Relaxed point defects in Ca5Al2Sb6 (Pbam)

Each is one defect in a periodic cell, named by the atoms that it adds and removes. Nearby atoms may have rearranged, and its site needn't be the most stable one. Unless it was free, the lattice is the bulk crystal's, which may come from another functional.

One Al vacancy (Al11Ca30Sb36), relaxed in r2SCAN+rVV10:
77
Lattice="-12.033 0 0 0 0 -13.3674 -12.033 -14.0178 -13.3674" pbc="T T T"
Sb -22.156 -12.76 -24.507
Sb -17.753 -12.622 -24.507
Ca -10.999 -10.484 -22.434
Ca -12.058 -13.949 -22.275
Ca -20.108 -13.777 -22.256
Sb -14.019 -11.495 -22.29
Ca -16.982 -10.487 -22.271
Sb -20.019 -9.518 -22.291
Sb -22.22 -12.661 -20.074
Al -20.114 -11.038 -20.055
Sb -11.744 -8.437 -20.057
Sb -17.778 -12.622 -20.044
Al -14.075 -9.995 -20.045
Sb -16.185 -8.341 -20.042
Ca -20.162 -13.829 -17.824
Sb -13.989 -11.531 -17.824
Ca -10.944 -10.554 -17.824
Ca -16.956 -10.493 -17.824
Sb -19.997 -9.518 -17.824
Ca -14.13 -7.206 -17.824
Ca -6.02 -7.012 -17.824
Ca -9.924 -6.876 -17.824
Sb -22.22 -12.661 -15.573
Sb -17.778 -12.622 -15.603
Al -20.114 -11.038 -15.592
Al -14.075 -9.995 -15.602
Sb -11.744 -8.437 -15.59
Sb -16.185 -8.341 -15.605
Sb -7.907 -5.702 -15.588
Al -10.019 -4.079 -15.633
Al -3.96 -2.982 -15.59
Sb -12.335 -5.623 -15.505
Sb -10.056 -2.362 -13.574
Ca -12.058 -13.949 -13.372
Ca -20.108 -13.777 -13.391
Sb -14.019 -11.495 -13.357
Ca -16.982 -10.487 -13.376
Sb -20.019 -9.518 -13.356
Ca -14.17 -7.293 -13.363
Ca -6.033 -7.008 -13.38
Ca -9.958 -6.9 -13.365
Ca -7.132 -3.518 -13.365
Ca -13.097 -3.411 -13.354
Ca -3.924 -0.174 -13.383
Sb -4.028 -4.521 -13.337
Ca -10.999 -10.484 -13.213
Al -20.09 -11.063 -11.14
Al -14.039 -9.931 -11.14
Sb -16.265 -8.37 -11.14
Sb -11.973 -8.123 -11.14
Sb -7.986 -5.659 -11.14
Sb -10.307 -3.944 -11.14
Al -3.976 -2.95 -11.14
Sb -6.305 -1.402 -11.14
Sb -1.859 -1.305 -11.14
Ca -14.17 -7.293 -8.917
Ca -6.033 -7.008 -8.899
Ca -9.958 -6.9 -8.915
Sb -4.028 -4.521 -8.943
Ca -7.132 -3.518 -8.914
Ca -13.097 -3.411 -8.926
Ca -3.924 -0.174 -8.897
Sb -10.056 -2.362 -8.706
Sb -12.335 -5.623 -6.774
Sb -7.907 -5.702 -6.692
Al -3.96 -2.982 -6.689
Sb -6.291 -1.417 -6.678
Sb -1.874 -1.319 -6.684
Al -10.019 -4.079 -6.647
Sb -4.061 -4.517 -4.456
Ca -13.117 -3.493 -4.456
Ca -7.12 -3.546 -4.456
Sb -10.089 -2.517 -4.456
Ca -3.925 -0.194 -4.456
Ca -12.026 -0.005 -4.456
Sb -6.291 -1.417 -2.234
Sb -1.874 -1.319 -2.228

Sn in place of one Sb atom (Al12Ca30Sb35Sn, charge +1, atomic moments summing to 0.9 μB), relaxed in r2SCAN+rVV10:
78
Lattice="-12.033 0 0 0 0 -13.3674 0 -14.0178 0" pbc="T T T"
Ca -0.009 -13.968 -13.364
Ca -10.92 -10.543 -13.363
Ca -6.011 -7.031 -13.365
Ca -9.926 -6.767 -13.364
Ca -1.147 -3.487 -13.365
Sn -10.101 -2.471 -13.36
Sb -0.258 -5.613 -11.152
Sb -10.157 -12.697 -11.129
Sb -5.735 -12.631 -11.143
Al -8.054 -11.04 -11.13
Al -2.056 -9.977 -11.14
Sb -11.764 -8.406 -11.122
Sb -4.154 -8.335 -11.139
Sb -7.86 -5.708 -11.127
Al -9.957 -4.044 -11.142
Al -3.986 -2.979 -11.145
Sb -6.328 -1.417 -11.149
Sb -1.875 -1.316 -11.148
Ca -8.12 -13.839 -8.908
Sb -1.938 -11.518 -8.918
Ca -10.917 -10.557 -8.903
Ca -4.921 -10.487 -8.912
Sb -7.962 -9.508 -8.903
Ca -2.114 -7.21 -8.917
Ca -6.008 -7.02 -8.901
Ca -9.918 -6.812 -8.914
Sb -4.066 -4.514 -8.915
Ca -7.114 -3.547 -8.903
Ca -1.11 -3.464 -8.912
Sb -10.092 -2.516 -8.899
Ca -3.917 -0.186 -8.902
Ca -12.026 -0.003 -8.911
Sb -10.158 -12.713 -6.679
Sb -5.731 -12.623 -6.692
Al -8.054 -11.054 -6.682
Al -2.042 -9.98 -6.688
Sb -11.749 -8.407 -6.671
Sb -4.141 -8.334 -6.687
Sb -7.879 -5.7 -6.681
Sb -0.277 -5.621 -6.693
Al -9.978 -4.055 -6.683
Al -3.976 -2.97 -6.687
Sb -6.302 -1.405 -6.676
Sb -1.872 -1.312 -6.683
Ca -8.121 -13.841 -4.458
Sb -1.941 -11.521 -4.462
Ca -10.919 -10.557 -4.456
Ca -4.92 -10.486 -4.463
Sb -7.963 -9.506 -4.462
Ca -2.109 -7.213 -4.461
Ca -6.006 -7.02 -4.468
Sb -4.063 -4.514 -4.459
Ca -7.111 -3.547 -4.458
Ca -1.107 -3.465 -4.458
Sb -10.089 -2.519 -4.46
Ca -3.918 -0.191 -4.464
Ca -12.028 -0.006 -4.452
Ca -9.918 -6.811 -4.444
Sb -10.159 -12.695 -2.23
Sb -5.736 -12.628 -2.243
Al -8.056 -11.038 -2.237
Al -2.059 -9.978 -2.24
Sb -11.767 -8.406 -2.218
Sb -4.155 -8.335 -2.235
Sb -7.857 -5.716 -2.234
Sb -0.253 -5.611 -2.228
Al -9.944 -4.043 -2.218
Al -3.978 -2.98 -2.227
Sb -6.321 -1.413 -2.205
Sb -1.87 -1.319 -2.215
Ca -8.114 -13.758 -0.002
Sb -1.952 -11.5 -0.007
Ca -4.932 -10.486 -0.004
Sb -7.971 -9.509 0.001
Ca -2.105 -7.232 -0.005
Sb -4.072 -4.528 -0.003
Ca -7.108 -3.58 -0.004
Ca -3.934 -0.189 -0.003

Sn in place of one Sb atom (Al12Ca30Sb35Sn, atomic moments summing to 0.5 μB), relaxed in r2SCAN+rVV10:
78
Lattice="-12.033 0 0 0 0 -13.3674 0 -14.0178 0" pbc="T T T"
Ca -4.918 -10.485 -13.363
Ca -6.009 -7.009 -13.357
Ca -9.923 -6.829 -13.355
Ca -7.115 -3.53 -13.354
Ca -1.111 -3.476 -13.358
Sb -10.094 -2.5 -13.355
Ca -3.929 -0.179 -13.364
Ca -0.031 -0.018 -13.365
Ca -8.085 -13.834 -13.334
Sn -10.221 -12.695 -11.134
Sb -5.709 -12.606 -11.147
Al -8.09 -11.092 -11.14
Al -2.004 -9.988 -11.141
Sb -11.702 -8.438 -11.131
Sb -4.116 -8.33 -11.143
Sb -7.887 -5.688 -11.134
Sb -0.283 -5.627 -11.15
Al -10.005 -4.049 -11.133
Al -3.991 -2.971 -11.141
Sb -6.298 -1.403 -11.126
Sb -1.891 -1.31 -11.141
Ca -8.085 -13.831 -8.927
Sb -1.945 -11.517 -8.903
Ca -10.933 -10.533 -8.895
Ca -4.919 -10.483 -8.921
Sb -7.961 -9.509 -8.911
Ca -2.092 -7.205 -8.919
Ca -6.01 -7.012 -8.919
Ca -9.925 -6.831 -8.911
Sb -4.069 -4.516 -8.915
Ca -7.114 -3.529 -8.912
Ca -1.11 -3.477 -8.931
Sb -10.092 -2.499 -8.909
Ca -3.929 -0.18 -8.922
Ca -0.03 -0.018 -8.911
Sb -10.147 -12.711 -6.694
Sb -5.719 -12.616 -6.693
Al -8.038 -11.048 -6.686
Al -2.048 -9.975 -6.684
Sb -11.751 -8.405 -6.672
Sb -4.147 -8.325 -6.686
Sb -7.886 -5.69 -6.683
Sb -0.284 -5.612 -6.695
Al -9.991 -4.044 -6.684
Al -3.993 -2.975 -6.689
Sb -6.312 -1.405 -6.672
Sb -1.886 -1.319 -6.687
Sb -1.94 -11.514 -4.458
Ca -4.919 -10.485 -4.458
Sb -7.969 -9.507 -4.455
Ca -2.108 -7.194 -4.462
Ca -6.018 -7.008 -4.456
Sb -4.073 -4.512 -4.457
Ca -7.116 -3.534 -4.45
Ca -1.115 -3.471 -4.462
Ca -3.931 -0.192 -4.459
Ca -0.009 -0.009 -4.455
Ca -8.095 -13.84 -4.448
Ca -10.926 -10.546 -4.449
Ca -9.933 -6.808 -4.449
Sb -10.095 -2.51 -4.449
Sb -10.146 -12.71 -2.208
Sb -5.718 -12.616 -2.238
Al -8.037 -11.047 -2.222
Al -2.05 -9.974 -2.231
Sb -11.754 -8.401 -2.224
Sb -4.147 -8.324 -2.231
Sb -7.885 -5.691 -2.22
Sb -0.282 -5.609 -2.239
Al -9.989 -4.044 -2.215
Al -3.994 -2.974 -2.226
Sb -6.313 -1.405 -2.213
Sb -1.886 -1.319 -2.231
Sb -1.943 -11.515 -0.015
Ca -10.929 -10.532 -0.01
Sb -7.958 -9.506 0
Ca -2.091 -7.204 -0.005
Sb -4.068 -4.516 -0.001

Sn in place of one Sb atom (Al24Ca60Sb71Sn, charge -1), relaxed in r2SCAN+rVV10:
156
Lattice="12.033 0 13.3674 -12.033 0 13.3674 12.033 -14.0178 0" pbc="T T T"
Ca 6.014 -7.01 0.003
Al 10.058 -9.92 2.227
Sb 7.856 -8.346 2.223
Sb 4.13 -5.694 2.234
Al 2.023 -4.044 2.234
Sb 10.064 -11.532 4.441
Ca 7.115 -10.487 4.447
Ca 9.96 -7.225 4.419
Ca 6.014 -7.011 4.454
Ca 2.095 -6.827 4.464
Ca 4.907 -3.542 4.465
Sb 1.935 -2.505 4.464
Ca -0.007 -0.001 4.461
Sb 13.905 -12.7 6.69
Sb 6.305 -12.619 6.675
Al 3.979 -11.052 6.693
Al 9.999 -9.995 6.668
Sb 12.319 -8.416 6.722
Sb 7.895 -8.329 6.676
Sb 4.133 -5.697 6.689
Sb -0.3 -5.609 6.674
Al 2.026 -4.045 6.691
Al 8.046 -2.974 6.671
Sb 5.718 -1.408 6.699
Sb -1.88 -1.326 6.684
Ca 3.917 -13.834 8.922
Ca 15.949 -13.833 8.915
Sb 10.089 -11.522 8.908
Ca 13.136 -10.55 8.924
Ca 1.104 -10.55 8.916
Ca 7.122 -10.479 8.901
Sb 4.072 -9.51 8.92
Sb 16.105 -9.51 8.918
Ca 9.938 -7.203 8.894
Ca 6.016 -7.012 8.909
Ca 2.088 -6.821 8.922
Sb -4.079 -4.513 8.912
Sb 7.954 -4.513 8.901
Ca -1.109 -3.479 8.916
Ca 4.905 -3.544 8.922
Ca 10.925 -3.479 8.894
Sb 1.939 -2.505 8.92
Ca -3.925 -0.195 8.91
Ca 8.106 -0.196 8.903
Ca 0 -0.004 8.914
Sb 1.874 -12.702 11.145
Sb 13.907 -12.707 11.145
Sb 6.31 -12.62 11.123
Sb 18.339 -12.619 11.125
Al 3.982 -11.054 11.147
Al 16.012 -11.052 11.144
Al 10.002 -9.977 11.133
Sb 0.288 -8.416 11.127
Sb 7.895 -8.325 11.133
Sb 4.132 -5.697 11.144
Sb -0.3 -5.607 11.136
Sb 11.733 -5.61 11.122
Al -3.987 -2.973 11.141
Al 8.045 -2.974 11.131
Sb 5.719 -1.407 11.149
Sb -1.882 -1.319 11.137
Sb 10.153 -1.324 11.131
Sb 12.328 -8.413 11.165
Al 2.023 -4.044 11.153
Sb -6.315 -1.407 11.152
Ca 3.917 -13.832 13.374
Ca 15.953 -13.836 13.371
Sb -1.965 -11.529 13.375
Sb 10.09 -11.518 13.36
Ca 13.136 -10.551 13.377
Ca 1.082 -10.517 13.384
Ca 7.125 -10.483 13.358
Ca 19.148 -10.487 13.362
Sb 4.08 -9.52 13.369
Sb 16.099 -9.512 13.371
Ca -2.074 -7.225 13.393
Ca 9.934 -7.199 13.359
Ca 6.011 -7.013 13.368
Ca 2.084 -6.84 13.394
Ca 14.129 -6.826 13.375
Sb -4.076 -4.513 13.365
Sb 7.957 -4.513 13.359
Ca -7.124 -3.541 13.376
Ca -1.106 -3.473 13.382
Ca 4.904 -3.538 13.37
Ca 10.924 -3.473 13.358
Sb 1.945 -2.493 13.373
Sb 13.969 -2.504 13.373
Ca -3.93 -0.187 13.359
Ca 8.107 -0.187 13.357
Ca -0.006 -0.004 13.365
Ca 12.025 -0.002 13.364
Sb 1.876 -12.717 15.601
Sb 13.907 -12.706 15.601
Sb 6.305 -12.618 15.582
Sb 18.337 -12.622 15.583
Al 3.97 -11.053 15.602
Al 16.015 -11.052 15.601
Al 10.002 -9.979 15.592
Sn 0.329 -8.403 15.61
Sb 12.328 -8.414 15.611
Sb 7.896 -8.327 15.592
Sb 4.148 -5.678 15.6
Sb -0.288 -5.601 15.579
Sb 11.731 -5.611 15.582
Al 2.008 -4.05 15.599
Al -3.989 -2.964 15.59
Al 8.04 -2.972 15.59
Sb -6.32 -1.404 15.61
Sb 5.711 -1.412 15.609
Sb -1.899 -1.286 15.591
Sb 10.15 -1.322 15.591
Ca 3.916 -13.832 17.831
Ca 15.954 -13.836 17.832
Sb 10.089 -11.518 17.822
Ca 13.137 -10.551 17.831
Ca 1.077 -10.521 17.82
Ca 7.122 -10.482 17.82
Sb 4.077 -9.519 17.835
Sb 16.1 -9.512 17.834
Ca 9.933 -7.199 17.821
Ca 6.01 -7.013 17.823
Ca 2.083 -6.837 17.811
Sb -4.078 -4.514 17.813
Sb 7.954 -4.513 17.821
Ca -1.108 -3.477 17.795
Ca 4.902 -3.539 17.836
Ca 10.922 -3.473 17.817
Sb 1.943 -2.495 17.829
Ca -3.931 -0.187 17.822
Ca 8.105 -0.189 17.825
Ca -0.005 -0.004 17.827
Sb 6.307 -12.619 20.044
Al 9.998 -9.977 20.049
Sb 7.891 -8.324 20.05
Sb -0.299 -5.606 20.028
Al 2.024 -4.045 20.05
Sb -1.882 -1.321 20.044
Sb 13.908 -12.707 20.057
Al 3.979 -11.052 20.057
Sb 12.324 -8.413 20.056
Sb 4.133 -5.698 20.059
Al 8.044 -2.975 20.05
Sb 5.718 -1.408 20.069
Sb 10.088 -11.523 22.272
Ca 7.122 -10.479 22.278
Ca 9.938 -7.204 22.286
Ca 6.014 -7.012 22.287
Ca 2.09 -6.821 22.283
Ca 4.904 -3.544 22.285
Sb 1.939 -2.505 22.284
Ca -0.001 -0.005 22.278
Al 10 -9.996 24.514
Sb 7.897 -8.329 24.506
Sb 4.133 -5.694 24.515
Al 2.024 -4.044 24.512

One interstitial H atom (Al12Ca30HSb36, charge +1), relaxed in r2SCAN+rVV10:
79
Lattice="-12.033 0 0 0 0 -13.3674 0 -14.0178 0" pbc="T T T"
Sb -7.993 -9.55 -13.359
Ca -6.034 -7.028 -13.363
Ca -9.952 -6.831 -13.355
Sb -4.091 -4.522 -13.363
Ca -7.125 -3.541 -13.366
Ca -1.126 -3.477 -13.36
Sb -10.095 -2.484 -13.346
Sb -0.29 -5.628 -11.161
Sb -10.156 -12.793 -11.136
Sb -5.689 -12.643 -11.149
H -10.928 -11.189 -11.124
Al -7.925 -11.073 -11.136
Al -2.061 -9.991 -11.144
Sb -11.765 -8.434 -11.119
Sb -4.167 -8.36 -11.146
Sb -7.9 -5.697 -11.13
Al -10.001 -4.045 -11.134
Al -4.017 -2.973 -11.144
Sb -6.365 -1.402 -11.131
Sb -1.906 -1.307 -11.145
Sb -1.946 -11.535 -8.922
Ca -4.921 -10.493 -8.899
Sb -7.994 -9.553 -8.911
Ca -2.125 -7.201 -8.924
Ca -6.027 -7.042 -8.911
Ca -9.956 -6.829 -8.907
Sb -4.092 -4.523 -8.925
Ca -7.124 -3.531 -8.904
Ca -1.126 -3.48 -8.939
Sb -10.094 -2.486 -8.92
Ca -3.942 -0.226 -8.9
Ca -8.048 -13.816 -8.805
Ca -10.969 -10.52 -8.8
Ca -0.05 -0.039 -8.839
Sb -10.16 -12.72 -6.666
Sb -5.727 -12.63 -6.683
Al -8.049 -11.067 -6.657
Al -2.05 -9.985 -6.687
Sb -4.153 -8.341 -6.684
Sb -7.912 -5.699 -6.689
Sb -0.311 -5.599 -6.714
Al -10.007 -4.034 -6.685
Al -3.996 -3.005 -6.687
Sb -6.301 -1.426 -6.655
Sb -1.901 -1.339 -6.679
Sb -11.767 -8.39 -6.643
Sb -1.953 -11.523 -4.462
Ca -4.928 -10.494 -4.457
Ca -2.115 -7.196 -4.462
Ca -6.032 -7.022 -4.455
Sb -4.086 -4.537 -4.464
Ca -7.127 -3.555 -4.452
Ca -1.122 -3.484 -4.465
Ca -3.933 -0.205 -4.46
Ca -0.02 -0.017 -4.454
Ca -8.113 -13.865 -4.45
Ca -10.939 -10.551 -4.445
Sb -7.976 -9.513 -4.449
Ca -9.953 -6.809 -4.445
Sb -10.101 -2.513 -4.448
Sb -10.161 -12.72 -2.231
Sb -5.727 -12.632 -2.246
Al -8.05 -11.069 -2.243
Al -2.052 -9.985 -2.234
Sb -11.769 -8.391 -2.23
Sb -4.157 -8.341 -2.23
Sb -7.909 -5.698 -2.214
Sb -0.309 -5.598 -2.236
Al -10.005 -4.035 -2.213
Al -3.998 -3.008 -2.237
Sb -6.304 -1.428 -2.234
Sb -1.902 -1.343 -2.245
Ca -8.048 -13.816 -0.097
Ca -10.967 -10.519 -0.092
Ca -0.055 -0.041 -0.075
Sb -1.947 -11.533 -0.002
Ca -4.923 -10.501 -0.018
Ca -2.124 -7.2 -0.005
Ca -3.941 -0.225 -0.023

One interstitial H atom (Al12Ca30HSb36, atomic moments summing to 0.4 μB), loosely relaxed in r2SCAN+rVV10:
79
Lattice="-12.033 0 0 0 0 -13.3674 0 -14.0178 0" pbc="T T T"
Sb -4.08 -4.508 -13.362
Ca -7.13 -3.54 -13.363
Ca -2.065 -7.204 -13.326
Ca -6.024 -7.007 -13.344
Ca -9.991 -6.821 -13.316
Ca -1.111 -3.463 -13.323
Sb -10.188 -12.71 -11.135
Sb -5.775 -12.608 -11.148
Al -8.029 -10.98 -11.132
Al -1.987 -10.015 -11.143
Sb -11.684 -8.589 -11.127
Sb -4.128 -8.358 -11.143
Sb -7.908 -5.671 -11.134
Sb -0.277 -5.566 -11.15
Al -10.043 -4.021 -11.136
Al -3.99 -2.958 -11.144
Sb -6.343 -1.4 -11.128
Sb -1.921 -1.256 -11.144
H -9.021 -0.082 -11.139
Ca -2.063 -7.207 -8.964
Ca -9.991 -6.823 -8.95
Ca -1.114 -3.463 -8.968
Ca -8.082 -13.845 -8.856
Sb -1.959 -11.542 -8.902
Ca -4.919 -10.486 -8.914
Sb -7.981 -9.503 -8.884
Ca -6.023 -7.008 -8.933
Sb -4.083 -4.51 -8.927
Ca -7.131 -3.539 -8.907
Sb -10.095 -2.481 -8.898
Ca -3.954 -0.197 -8.906
Ca -10.953 -10.539 -8.826
Ca -0.058 -0.03 -8.842
Sb -10.15 -12.723 -6.669
Sb -5.727 -12.617 -6.686
Al -8.047 -11.057 -6.664
Al -2.046 -9.976 -6.687
Sb -11.762 -8.392 -6.652
Sb -4.145 -8.322 -6.698
Sb -7.918 -5.7 -6.694
Sb -0.317 -5.596 -6.708
Al -10.016 -4.041 -6.687
Al -4.005 -2.993 -6.69
Sb -6.315 -1.416 -6.661
Sb -1.909 -1.333 -6.677
Sb -1.948 -11.515 -4.46
Ca -4.917 -10.475 -4.457
Ca -2.108 -7.194 -4.459
Ca -6.031 -7.014 -4.456
Sb -4.089 -4.526 -4.463
Ca -7.136 -3.556 -4.453
Ca -1.125 -3.482 -4.462
Sb -10.106 -2.515 -4.451
Ca -3.936 -0.191 -4.461
Ca -0.017 -0.012 -4.457
Ca -8.114 -13.856 -4.45
Ca -10.932 -10.547 -4.449
Sb -7.971 -9.508 -4.447
Ca -9.955 -6.808 -4.45
Sb -10.153 -12.723 -2.233
Sb -5.727 -12.62 -2.244
Al -8.047 -11.06 -2.233
Al -2.043 -9.974 -2.231
Sb -11.758 -8.394 -2.232
Sb -4.144 -8.322 -2.218
Sb -7.915 -5.699 -2.21
Sb -0.315 -5.597 -2.228
Al -10.013 -4.04 -2.217
Al -4.001 -2.994 -2.234
Sb -6.314 -1.42 -2.23
Sb -1.907 -1.331 -2.245
Ca -10.952 -10.54 -0.068
Ca -0.059 -0.03 -0.069
Ca -8.081 -13.843 -0.047
Sb -1.958 -11.54 -0.02
Ca -4.919 -10.487 -0.003
Sb -7.982 -9.505 -0.013
Sb -10.091 -2.479 -0.002
Ca -3.953 -0.196 -0.014

One interstitial H atom (Al24Ca60HSb72, charge -1), relaxed in r2SCAN+rVV10:
157
Lattice="12.033 0 13.3674 -12.033 0 13.3674 12.033 -14.0178 0" pbc="T T T"
Ca 6.044 -7.017 0.022
Al 10.088 -10.046 2.227
Sb 7.898 -8.374 2.223
Sb 4.141 -5.698 2.233
Al 2.038 -4.046 2.232
Ca 9.986 -7.206 4.39
Ca 6.044 -7.018 4.434
Sb 10.073 -11.557 4.483
Ca 7.131 -10.485 4.451
Ca 2.098 -6.822 4.464
Ca 4.927 -3.548 4.465
Sb 1.951 -2.522 4.47
Ca 0.012 -0.019 4.455
Sb 13.908 -12.696 6.672
Sb 6.311 -12.616 6.676
Al 3.986 -11.047 6.698
Al 10.016 -9.978 6.675
Sb 12.351 -8.427 6.667
Sb 7.913 -8.321 6.67
Sb 4.15 -5.708 6.689
Sb -0.288 -5.613 6.673
Al 2.042 -4.059 6.692
Al 8.066 -2.974 6.674
Sb 5.741 -1.41 6.706
Sb -1.873 -1.33 6.683
Ca 12.042 -14.014 8.898
Ca 3.924 -13.828 8.927
Ca 15.955 -13.827 8.905
Sb 10.097 -11.515 8.908
Ca 1.111 -10.548 8.937
Ca 7.133 -10.476 8.9
Ca 13.143 -10.547 8.901
Sb 4.083 -9.512 8.929
Sb 16.115 -9.511 8.906
Ca 9.951 -7.208 8.895
Ca 6.024 -7.013 8.911
Ca 2.093 -6.828 8.931
Sb -4.069 -4.516 8.908
Sb 7.964 -4.514 8.902
Ca -1.098 -3.483 8.913
Ca 4.912 -3.547 8.921
Ca 10.935 -3.482 8.897
Sb 1.947 -2.505 8.911
Ca -3.914 -0.184 8.904
Ca 8.117 -0.184 8.909
Sb 13.914 -12.696 11.135
Sb 6.316 -12.613 11.122
Sb 18.345 -12.616 11.125
Al 16.019 -11.047 11.137
Al 10.001 -9.976 11.134
Sb 12.331 -8.418 11.145
Sb 7.894 -8.325 11.137
Sb -0.291 -5.616 11.138
Sb 11.74 -5.617 11.125
Al 2.032 -4.041 11.147
Al -3.965 -2.975 11.137
Al 8.053 -2.975 11.13
Sb -6.291 -1.411 11.138
Sb 5.729 -1.404 11.143
Sb -1.871 -1.308 11.124
Sb 10.16 -1.328 11.133
Sb 1.876 -12.699 11.159
Al 3.977 -11.048 11.164
Sb 0.321 -8.429 11.179
Sb 4.135 -5.7 11.154
Ca 3.952 -13.867 13.347
Sb -1.957 -11.553 13.335
Sb 1.971 -2.459 13.347
Ca 12.036 -14.012 13.364
Ca 15.965 -13.823 13.363
Sb 10.094 -11.51 13.359
Ca 7.114 -10.481 13.367
Ca 13.144 -10.545 13.371
Ca 19.165 -10.485 13.362
Sb 4.057 -9.525 13.401
Sb 16.112 -9.51 13.368
Ca -2.044 -7.207 13.424
Ca 9.942 -7.203 13.36
Ca 6.001 -7.019 13.38
Ca 2.053 -6.801 13.42
Ca 14.131 -6.822 13.371
Sb -4.054 -4.508 13.368
Sb 7.959 -4.516 13.359
Ca -7.104 -3.549 13.369
Ca 4.912 -3.531 13.368
Ca 10.931 -3.481 13.359
Ca -1.09 -3.433 13.387
Sb 13.986 -2.52 13.361
Ca -3.915 -0.183 13.353
Ca 8.111 -0.195 13.359
Ca 12.045 -0.018 13.368
Ca 1.081 -10.592 13.508
Sb 1.989 -12.897 15.598
Sb 13.916 -12.699 15.6
Sb 6.342 -12.633 15.585
Sb 18.351 -12.618 15.584
Al 4 -11.114 15.599
Al 16.026 -11.05 15.601
H 0.17 -10.444 15.602
Al 10.003 -9.978 15.592
Sb 0.232 -8.381 15.6
Sb 12.332 -8.415 15.61
Sb 7.902 -8.324 15.592
Sb 4.139 -5.662 15.6
Sb 11.741 -5.613 15.582
Sb -0.26 -5.453 15.586
Al 2.023 -3.978 15.597
Al -3.958 -2.952 15.59
Al 8.046 -2.973 15.589
Sb -6.295 -1.415 15.606
Sb 5.72 -1.404 15.606
Sb 10.156 -1.326 15.591
Sb -1.9 -1.235 15.591
Ca 1.077 -10.59 17.692
Ca 12.037 -14.013 17.827
Ca 15.964 -13.824 17.837
Sb 10.092 -11.514 17.822
Ca 7.112 -10.482 17.813
Ca 13.143 -10.545 17.835
Sb 4.054 -9.526 17.799
Sb 16.113 -9.51 17.834
Ca 9.942 -7.202 17.82
Ca 6 -7.021 17.81
Ca 2.053 -6.802 17.779
Sb -4.055 -4.508 17.81
Sb 7.957 -4.518 17.818
Ca 4.912 -3.532 17.833
Ca 10.929 -3.481 17.816
Ca -1.092 -3.433 17.793
Ca -3.917 -0.184 17.828
Ca 8.109 -0.196 17.823
Ca 3.949 -13.867 17.853
Sb 1.97 -2.464 17.851
Sb 6.314 -12.611 20.046
Al 3.974 -11.045 20.037
Al 10 -9.978 20.049
Sb 7.892 -8.327 20.044
Sb 4.135 -5.704 20.046
Sb -0.291 -5.614 20.031
Al 8.052 -2.976 20.048
Sb 13.912 -12.694 20.063
Sb 12.331 -8.417 20.071
Al 2.034 -4.043 20.051
Sb 5.728 -1.405 20.069
Sb -1.871 -1.307 20.059
Ca 12.042 -14.015 22.292
Sb 10.095 -11.518 22.274
Ca 7.133 -10.476 22.281
Ca 9.951 -7.207 22.284
Ca 6.024 -7.014 22.28
Ca 2.094 -6.829 22.269
Ca 4.913 -3.548 22.28
Sb 1.949 -2.505 22.286
Al 10.019 -9.978 24.509
Sb 7.915 -8.321 24.512
Sb 4.148 -5.708 24.51
Al 2.039 -4.06 24.505
